Relaxed crystal structures

Ni2NbSn (Fm-3m), relaxed in LDA:
{"group": "Fm-3m", "cell": {"a": 6.064}, "sites": [["Ni", "8c", 0.25, 0.25, 0.25], ["Nb", "4a", 0, 0, 0], ["Sn", "4b", 0.5, 0.5, 0.5]]}

Nb2Ni3Si (P63/mmc), relaxed in r2SCAN:
{"group": "P6_3/mmc", "cell": {"a": 4.848, "c": 7.624}, "sites": [["Nb", "4f", "1/3", "2/3", 0.0632], ["Ni", "6h", 0.8314, 0.6628, 0.25], ["Si", "2a", 0, 0, 0]]}

TiNb3Ni12 (Pmm2), relaxed in r2SCAN:
{"group": "Pmm2", "cell": {"a": 4.175, "b": 10.126, "c": 4.504}, "sites": [["Ti", "1a", 0, 0, 0], ["Nb", "1b", 0, 0.5, 0.002], ["Nb", "2h", 0.5, 0.2486, 0.6984], ["Ni", "1c", 0.5, 0, 0.6665], ["Ni", "1d", 0.5, 0.5, 0.6653], ["Ni", "2g", 0, 0.122, 0.5094], ["Ni", "2g", 0, 0.2481, 0.0369], ["Ni", "2g", 0, 0.3753, 0.5093], ["Ni", "2h", 0.5, 0.1241, 0.1899], ["Ni", "2h", 0.5, 0.3738, 0.1907]]}

NbNiAl (Amm2), relaxed in r2SCAN:
{"group": "Amm2", "cell": {"a": 7.988, "b": 5.02, "c": 8.422}, "sites": [["Nb", "4c", 0.1769, 0, 0], ["Nb", "4c", 0.3038, 0, 0.3271], ["Ni", "2a", 0, 0, 0.4923], ["Ni", "2b", 0.5, 0, 0.822], ["Ni", "4d", 0, 0.2408, 0.2487], ["Al", "4c", 0.2376, 0, 0.6697], ["Al", "4e", 0.5, 0.2426, 0.068]]}

Nb6Ni7 (R-3m), relaxed in r2SCAN:
{"group": "R-3m", "cell": {"a": 4.842, "c": 26.326}, "sites": [["Nb", "6c", 0, 0, 0.1686], ["Nb", "6c", 0, 0, 0.3446], ["Nb", "6c", 0, 0, 0.4506], ["Ni", "3a", 0, 0, 0], ["Ni", "18h", 0.1661, 0.8339, 0.9241]]}

Nb7Ni6 (R-3m), relaxed in r2SCAN:
{"group": "R-3m", "cell": {"a": 4.902, "c": 26.841}, "sites": [["Nb", "3a", 0, 0, 0], ["Nb", "6c", 0, 0, 0.1641], ["Nb", "6c", 0, 0, 0.347], ["Nb", "6c", 0, 0, 0.4514], ["Ni", "18h", 0.1635, 0.8365, 0.7448]]}
